Relaxed structures: GaAs0.3125Sb0.6875/In0.125Al0.875As on In0.2325Ga0.7675As(001)

Each layer is strained to the substrate's lattice, and an alloy is one quasirandom cell.

Bulk GaAs0.3125Sb0.6875, strained in its (001) plane (5 As, 16 Ga and 11 Sb atoms), relaxed in r2SCAN+rVV10:
32
Lattice="8.1346 0 0 0 8.1346 0 0 0 12.3067" pbc="T T T"
Ga 4.069 4.065 0.81
Ga 8.132 4.081 0.786
Ga 3.952 0.001 0.886
Ga 0.108 8.119 0.865
Sb 2.018 4.079 2.373
Sb 6.117 4.087 2.383
As 2.014 8.111 2.396
Sb 6.113 8.118 2.387
Ga 1.952 1.945 3.843
Ga 2.028 6.175 3.926
Ga 6.206 2.048 3.952
Ga 6.101 6.089 4.03
As 0.046 2.039 5.381
Sb 4.043 2.037 5.383
As 0.031 6.101 5.384
As 4.032 6.093 5.386
Ga 0.01 0.002 6.756
Ga 0.09 4.074 6.826
Ga 4.068 8.038 6.837
Ga 3.966 4.156 6.904
As 2.011 4.088 8.372
Sb 6.111 4.085 8.4
Sb 2.019 8.124 8.384
Sb 6.124 8.12 8.381
Ga 2.033 2.135 9.861
Ga 2.018 6.008 9.883
Ga 6.097 2.016 9.98
Ga 6.113 6.122 10.005
Sb 0.036 2.025 11.535
Sb 4.026 2.026 11.537
Sb 0.039 6.11 11.537
Sb 4.026 6.109 11.539

Bulk In0.125Al0.875As, strained in its (001) plane (In0.125Al0.875As), relaxed in r2SCAN+rVV10:
{"group": "C2", "cell": {"a": 11.504, "b": 11.504, "c": 11.358, "beta": 90.0}, "sites": [["Al", "4c", 0.1232, 0.3749, 0.8729], ["Al", "4c", 0.1233, 0.3751, 0.3771], ["Al", "4c", 0.1247, 0.623, 0.6225], ["Al", "4c", 0.1248, 0.1269, 0.1272], ["Al", "4c", 0.1251, 0.1269, 0.6232], ["Al", "4c", 0.1253, 0.623, 0.1271], ["Al", "4c", 0.1269, 0.8748, 0.3771], ["As", "2a", 0, 0.2501, 0], ["As", "2a", 0, 0.738, 0], ["As", "2b", 0, 0.2514, 0.5], ["As", "2b", 0, 0.75, 0.5], ["As", "4c", 0.0008, 0.4992, 0.2521], ["As", "4c", 0.006, 0.006, 0.2576], ["As", "4c", 0.2436, 0.2444, 0.2597], ["As", "4c", 0.244, 0.5062, 0.9924], ["As", "4c", 0.2494, 0.4993, 0.498], ["As", "4c", 0.2499, 0.25, 0.7499], ["In", "4c", 0.127, 0.8755, 0.8729]]}

A superlattice of the two layers (20 Al, 33 As, 24 Ga, 4 In and 15 Sb atoms), relaxed in r2SCAN:
96
Lattice="8.1346 0 0 0 8.1346 0 0 0 35.5179" pbc="T T T"
Ga 0.026 4.118 0.733
Ga 4.046 4.084 0.828
Ga 0.086 8.084 0.852
Ga 3.971 8.109 0.901
Sb 2.001 4.104 2.39
Sb 6.137 4.093 2.352
As 2.006 8.082 2.387
Sb 6.118 8.112 2.406
Ga 1.946 1.937 3.818
Ga 6.214 2.062 3.941
Ga 6.104 6.076 4.032
Ga 2.022 6.179 3.952
As 0.05 2.04 5.378
Sb 4.042 2.04 5.367
As 0.024 6.098 5.402
As 4.037 6.089 5.398
Ga 0.009 0.006 6.76
Ga 0.086 4.069 6.839
Ga 4.07 8.045 6.838
Ga 3.966 4.148 6.912
As 2.011 4.086 8.383
Sb 6.109 4.081 8.419
Sb 2.017 8.127 8.39
Sb 6.126 8.124 8.387
Ga 2.024 2.135 9.877
Ga 2.014 6.009 9.895
Ga 6.1 2.009 9.998
Ga 6.116 6.129 10.019
Sb 4.023 2.017 11.544
Sb 0.034 2.027 11.564
Sb 0.041 6.107 11.564
Sb 4.025 6.12 11.551
Ga 4.078 4.063 13.108
Ga 8.121 4.08 13.135
Ga 3.945 0.006 13.22
Ga 0.117 8.119 13.203
Sb 2.042 4.071 14.686
Sb 6.089 4.087 14.724
As 2.017 8.124 14.749
Sb 6.111 8.123 14.71
Ga 1.976 1.966 16.205
Ga 2.05 6.159 16.243
Ga 6.181 2.039 16.291
Ga 6.074 6.105 16.361
As 0.034 2.115 17.695
As 0.036 6.028 17.652
Sb 4.053 2.014 17.787
As 4.02 6.125 17.755
Al 0.044 4.097 19.158
In 0.028 8.117 19.2
Al 4.028 4.187 19.257
Al 4.04 8.019 19.304
As 6.129 4.193 20.55
As 2.01 4.089 20.685
As 6.032 8.013 20.687
As 2.103 8.117 20.792
Al 2.045 2.054 22.12
In 6.089 2.068 22.086
Al 6.114 6.071 22.136
Al 2.024 6.082 22.156
As 4.073 6.082 23.539
As 0.089 2.037 23.597
As 3.977 2.045 23.613
As 8.131 6.094 23.562
Al 0.013 4.071 24.977
Al 4.057 4.078 24.963
Al 0.011 8.127 24.973
Al 4.057 8.118 24.961
As 6.088 4.062 26.345
As 6.098 0.002 26.366
As 2.049 4.073 26.365
As 2.037 8.127 26.386
Al 2.051 2.049 27.769
Al 6.084 2.046 27.765
Al 2.049 6.084 27.762
Al 6.084 6.085 27.757
As 8.133 2.132 29.125
As 0.006 6 29.101
As 4.069 2.037 29.204
As 4.057 6.096 29.182
Al 0.009 4.08 30.615
Al 4.061 4.077 30.611
In 0.023 8.121 30.607
Al 4.051 8.123 30.592
As 2.04 4.062 32.047
As 6.099 4.155 31.997
As 5.996 8.038 32.041
As 2.145 0.006 32.126
Al 2.053 2.047 33.496
In 6.083 2.027 33.529
Al 2.066 6.088 33.473
Al 6.072 6.101 33.501
As 0.017 6.131 34.839
As 4.052 6.102 34.935
As 0.114 2.008 34.984
As 3.952 2.024 35.03
